Relaxed structures from a DFT study of a stack of monoclinic HfO2(001) between TiN(111) electrodes

They can include metastable forms and reference structures, such as a clean host or a free molecule. Learned potentials proposed many of the starting structures, and made any amorphous part.

A periodic cell (Hf72N60O144Ti80), relaxed in r2SCAN:
356
Lattice="15.3412 0 0 0 10.3626 0 -0.6477 1.15 25.4566" pbc="T T T"
Ti 6.423 5.373 -0.002
Ti 4.851 7.965 0.015
Ti 9.403 0.086 0.136
Ti 0.28 0.219 0.08
Ti 6.441 0.168 0.079
Ti 1.738 2.72 0.109
Ti 4.872 2.702 0.059
Ti 7.951 2.782 0.092
Ti 9.41 5.333 0.112
Ti 0.24 5.409 0.111
Ti 1.735 7.94 0.128
Ti 7.896 7.949 0.068
N 1.848 1.001 1.139
N 11.027 1.018 1.132
N 14.071 1.051 1.134
N 3.336 3.598 1.134
N 6.394 3.63 1.136
N 12.545 3.649 1.123
N 1.833 6.183 1.115
N 4.847 6.193 1.123
N 11.018 6.2 1.105
N 14.03 6.24 1.134
N 0.224 8.809 1.146
N 12.525 8.826 1.105
N 4.849 1.006 1.152
N 7.93 1.032 1.224
N 0.255 3.621 1.154
N 9.488 3.597 1.17
N 7.924 6.207 1.176
N 9.47 8.746 1.183
N 3.321 8.774 1.16
N 6.402 8.774 1.173
Ti 3.331 1.843 2.333
Ti 12.552 1.879 2.288
Ti 1.82 4.486 2.335
Ti 4.858 4.463 2.297
Ti 11.026 4.48 2.312
Ti 14.049 4.481 2.312
Ti 3.325 7.028 2.311
Ti 9.466 7.081 2.348
Ti 12.535 7.052 2.272
Ti 4.862 9.648 2.335
Ti 1.81 9.657 2.339
Ti 11.016 9.661 2.34
Ti 14.05 9.659 2.303
Ti 0.269 1.883 2.383
Ti 6.416 1.893 2.376
Ti 9.452 1.907 2.373
Ti 7.914 4.48 2.367
Ti 6.406 7.04 2.36
Ti 0.246 7.076 2.367
Ti 7.934 9.641 2.392
N 12.529 0.173 3.563
N 1.795 2.73 3.596
N 4.856 2.739 3.581
N 7.938 2.756 3.614
N 11.013 2.76 3.582
N 14.058 2.757 3.566
N 0.257 5.33 3.582
N 3.325 5.328 3.578
N 6.39 5.331 3.585
N 9.476 5.335 3.6
N 12.53 5.357 3.559
N 1.792 7.91 3.594
N 4.86 7.913 3.579
N 7.936 7.917 3.611
N 11.007 7.935 3.583
N 14.048 7.94 3.562
N 0.254 10.507 3.583
N 3.322 10.505 3.587
N 6.393 10.513 3.596
N 9.482 10.518 3.607
Ti 1.779 0.993 4.848
Ti 4.851 0.992 4.822
Ti 7.927 1.032 4.829
Ti 11.004 1.047 4.849
Ti 14.067 1.033 4.807
Ti 0.263 3.624 4.807
Ti 3.314 3.584 4.808
Ti 6.399 3.603 4.822
Ti 12.529 3.608 4.821
Ti 1.775 6.176 4.84
Ti 4.844 6.169 4.807
Ti 7.932 6.217 4.832
Ti 10.999 6.226 4.845
Ti 14.073 6.217 4.804
Ti 0.263 8.803 4.802
Ti 3.313 8.762 4.819
Ti 6.398 8.783 4.83
Ti 12.531 8.789 4.82
Ti 9.461 3.614 4.863
Ti 9.46 8.794 4.87
N 0.258 1.846 6.022
N 3.327 1.85 6.024
N 6.394 1.857 6.013
N 9.484 1.887 6.02
N 12.497 1.93 6.04
N 1.802 4.43 6.027
N 4.843 4.487 5.994
N 7.914 4.464 6.048
N 11.007 4.489 6.032
N 14.075 4.471 5.999
N 0.258 7.028 6.022
N 3.328 7.031 6.022
N 6.389 7.036 6.012
N 9.487 7.067 6.022
N 12.499 7.11 6.037
N 1.801 9.61 6.029
N 14.075 9.65 5.999
N 4.839 9.665 5.996
N 11.007 9.67 6.032
N 7.915 9.643 6.051
Ti 1.782 2.703 7.142
Ti 14.081 2.71 7.093
Ti 4.895 2.772 7.065
Ti 6.399 5.289 7.125
Ti 9.451 5.372 7.128
Ti 12.609 5.364 7.072
Ti 1.779 7.881 7.141
Ti 14.081 7.891 7.095
Ti 4.898 7.95 7.066
Ti 6.396 10.469 7.122
Ti 12.61 10.545 7.074
Ti 9.451 10.555 7.129
Ti 7.924 2.689 7.194
Ti 0.253 5.245 7.153
Ti 3.343 5.297 7.175
Ti 7.925 7.865 7.194
Ti 0.249 10.427 7.156
Ti 3.343 10.477 7.179
Ti 11.003 2.834 7.265
Ti 11.003 8.014 7.266
O 13.95 1.059 8.434
O 3.348 3.429 8.387
O 13.948 6.241 8.434
O 3.349 8.609 8.386
O 7.923 0.881 8.549
O 6.265 3.534 8.458
O 7.918 6.066 8.549
O 6.269 8.716 8.456
O 0.427 3.53 8.551
O 0.425 8.712 8.552
O 11.204 2.872 9.291
O 11.204 8.051 9.291
Hf 4.23 1.767 9.638
Hf 4.228 6.947 9.639
Hf 9.521 1.874 9.684
Hf 9.52 7.054 9.685
Hf 2.16 4.517 9.805
Hf 2.16 9.697 9.806
Hf 15.006 2.066 9.865
Hf 7.284 4.516 9.941
Hf 12.239 4.472 9.874
Hf 15.005 7.248 9.866
Hf 7.284 9.696 9.941
Hf 12.238 9.651 9.876
O 5.596 0.488 10.316
O 5.595 5.671 10.318
O 10.641 5.552 10.413
O 10.64 10.731 10.412
O 0.566 5.577 10.457
O 0.566 10.757 10.458
O 13.776 3.402 10.831
O 13.776 8.583 10.834
O 8.738 3.336 10.943
O 8.738 8.517 10.945
O 3.538 3.312 10.972
O 3.537 8.493 10.973
O 3.157 0.712 11.181
O 8.287 0.767 11.236
O 13.495 0.831 11.2
O 3.157 5.893 11.185
O 8.287 5.948 11.24
O 13.495 6.013 11.201
O 0.987 3.201 11.391
O 0.987 8.382 11.393
O 6.306 3.544 11.594
O 6.307 8.726 11.597
O 11.478 3.652 11.856
O 11.477 8.832 11.857
Hf 4.725 4.776 12.132
Hf 14.915 4.774 12.133
Hf 4.724 9.957 12.131
Hf 14.914 9.955 12.133
Hf 9.84 4.806 12.221
Hf 9.838 9.987 12.221
Hf 2.429 2.205 12.544
Hf 2.427 7.386 12.547
Hf 7.564 2.229 12.571
Hf 12.677 2.22 12.563
Hf 7.565 7.41 12.575
Hf 12.677 7.401 12.566
O 5.953 1.001 12.943
O 5.955 6.181 12.947
O 0.88 0.893 12.996
O 11.035 1.077 12.956
O 0.879 6.074 13
O 11.037 6.256 12.962
O 4.021 3.314 13.521
O 14.264 3.273 13.494
O 4.021 8.495 13.522
O 14.264 8.455 13.5
O 9.136 3.306 13.57
O 9.138 8.487 13.576
O 13.815 0.623 13.812
O 3.577 0.675 13.779
O 8.683 0.669 13.824
O 13.815 5.805 13.814
O 3.579 5.858 13.785
O 8.686 5.853 13.83
O 1.608 3.029 14.276
O 6.745 3.002 14.348
O 1.608 8.209 14.279
O 6.746 8.181 14.354
O 11.96 2.875 14.494
O 11.96 8.055 14.496
Hf 0.007 1.746 14.762
Hf 5.125 1.771 14.763
Hf 10.25 1.767 14.805
Hf 0.004 6.931 14.766
Hf 10.251 6.948 14.811
Hf 5.126 6.953 14.768
Hf 2.892 4.374 15.175
Hf 8.014 4.37 15.208
Hf 13.137 4.354 15.218
Hf 13.138 9.534 15.22
Hf 2.892 9.555 15.177
Hf 8.016 9.551 15.211
O 11.436 5.459 15.531
O 11.437 10.637 15.523
O 1.273 5.582 15.583
O 6.37 5.563 15.572
O 6.369 10.739 15.567
O 1.268 10.752 15.579
O 14.707 3.248 16.146
O 4.453 3.259 16.135
O 4.454 8.438 16.139
O 9.583 3.26 16.179
O 9.588 8.438 16.191
O 14.71 8.429 16.16
O 4.005 5.901 16.422
O 9.113 5.909 16.436
O 14.237 5.913 16.435
O 4.003 11.083 16.405
O 9.113 11.088 16.416
O 14.24 11.089 16.43
O 2.102 3.619 16.987
O 7.201 3.599 16.998
O 2.107 8.798 17.001
O 7.213 8.783 17.017
O 12.408 3.712 17.131
O 12.407 8.892 17.13
Hf 0.463 4.813 17.406
Hf 5.565 4.795 17.399
Hf 10.686 4.802 17.414
Hf 0.46 9.986 17.411
Hf 5.56 9.971 17.392
Hf 10.678 9.971 17.403
Hf 3.327 2.208 17.805
Hf 8.453 2.208 17.818
Hf 13.594 2.208 17.836
Hf 3.327 7.385 17.822
Hf 8.461 7.389 17.842
Hf 13.586 7.394 17.854
O 11.864 1.119 18.101
O 11.857 6.321 18.115
O 1.676 1.046 18.172
O 6.821 0.984 18.217
O 1.685 6.215 18.196
O 6.822 6.173 18.227
O -0.193 3.333 18.775
O 4.891 3.317 18.761
O 10.011 3.307 18.779
O -0.193 8.513 18.807
O 4.893 8.495 18.766
O 10.016 8.501 18.809
O 9.552 5.841 19.04
O 4.444 11.039 19.024
O 9.531 11.01 19.006
O 4.451 5.859 19.062
O 14.678 5.857 19.057
O 14.675 11.024 19.061
O 2.542 2.947 19.635
O 7.627 2.975 19.605
O 2.54 8.117 19.658
O 7.643 8.142 19.655
O 12.876 2.815 19.759
O 12.858 8.023 19.786
Hf 11.149 1.719 19.992
Hf 6.015 1.757 20.017
Hf 6.032 6.928 20.042
Hf 11.136 6.926 20.03
Hf 0.886 1.781 20.055
Hf 0.877 6.965 20.073
Hf 8.906 4.349 20.437
Hf 3.728 4.379 20.428
Hf 14.022 4.373 20.445
Hf 3.734 9.565 20.411
Hf 8.88 9.583 20.447
Hf 14.028 9.557 20.485
O 12.313 5.452 20.671
O 12.318 10.607 20.709
O 2.105 5.559 20.816
O 2.112 10.732 20.782
O 7.29 5.582 20.949
O 7.248 10.761 20.961
O 10.55 3.289 21.32
O 0.209 3.228 21.418
O 5.295 3.227 21.371
O 5.319 8.419 21.37
O 10.459 8.457 21.41
O 0.197 8.398 21.484
O 4.873 11.056 21.635
O 9.949 11.065 21.551
O 4.916 5.835 21.713
O -0.268 5.86 21.706
O 9.951 5.878 21.657
O -0.263 11.044 21.694
O 8.1 3.462 22.165
O 2.934 3.659 22.235
O 7.999 8.709 22.292
O 2.993 8.875 22.264
O 13.27 3.841 22.373
O 13.281 9.067 22.512
Hf 6.436 4.589 22.617
Hf 1.274 4.756 22.718
Hf 11.526 4.776 22.68
Hf 1.321 9.944 22.741
Hf 6.322 9.857 22.654
Hf 11.455 9.93 22.701
Hf 14.045 2.04 22.859
Hf 4.032 2.143 22.941
Hf 9.68 2.298 22.944
Hf 4.107 7.322 22.928
Hf 14.084 7.255 22.913
Hf 9.4 7.451 22.94
O 12.11 1.476 23.103
O 12.178 6.614 23.17
O 2.26 1.257 23.33
O 2.483 6.272 23.319
O 5.663 3.123 24.068
O 5.719 8.309 24.088
O -0.124 3.068 24.194
O 7.348 5.628 24.153
O 4.521 10.802 24.238
O 7.25 10.787 24.234
O 10.119 10.933 24.236
O 8.716 2.962 24.541
Ti 11.926 1.307 25.251
Ti 2.652 6.418 25.334
Ti 11.916 6.5 25.273
Ti 2.678 1.198 25.354
Ti 10.381 3.899 25.421
Ti 10.338 9.107 25.41
Ti 13.427 9.135 25.406
Ti 13.456 3.925 25.452
